Tetragonal Y2Ga2Sn2N from first principles

This crystal was modelled from Y2Sc2Ge2N (I4/mmm; itself a constructed crystal) by replacing Sc by Ga, then replacing Ge by Sn.

How was it computed?
VASP relaxed the cell in r2SCAN, with PBE PAW potentials (N, Ga_d, Y_sv, Sn_d), a 520 eV cutoff, Gaussian smearing of 0.1 eV. A copy was also relaxed with PBEsol (VASP) and the machine-learned potential PET-MAD-S 1.6.

Computing times, on virtual CPUs of a shared Intel Xeon server
Method | k-points | One run
r2SCAN (VASP) | 9×9×9 | 2.9 min on 4 CPUs
PBEsol (VASP) | 9×9×9 | 2.5 min on 2 CPUs
MN15-L (VASP) | 9×9×9 | 12 min on 8 CPUs
TPSS (VASP) | 9×9×9 | 5.5 min on 2 CPUs
PET-MAD-S 1.6 | n/a | under 1 s on 1 CPU
One run is the wall time to compute the 7-atom cell from scratch, at fixed geometry with those k-points, plus any analysis of its bands, orbitals and charges, which differs between methods.

The density of states is a broadened average over interpolated bands, and can be 20% or more from the value at the Fermi level itself.

Where are the atoms?
The crystal is tetragonal (I4/mmm). Its primitive cell in extended XYZ format, in Å:
7
Lattice="0 -4.5059 0 -4.5059 0 0 2.2529 -2.2529 -7.4146" pbc="T T T"
N 0 0 0
Ga 0 -2.253 0
Ga -2.253 0 0
Sn -2.253 -2.253 -1.956
Sn 0 -4.506 -5.458
Y -2.253 -2.253 -5.185
Y 0 -4.506 -2.23

What is known of its stability?
At 0 K, PET-MAD-S 1.6 finds no imaginary vibration in a supercell of 28 atoms.

What does the calculation predict?
Method | Formation energy (eV/atom) | Volume per atom (Å³) | Bulk modulus (GPa) | Density of states at E_F (states/eV per atom)
r2SCAN | −0.540 | 21.51 | n/a | 0.31
PBEsol | −0.554 | 20.88 | n/a | 0.36
PET-MAD-S 1.6 | −0.593 | 21.10 | 61 | n/a

It has no band gap in r2SCAN.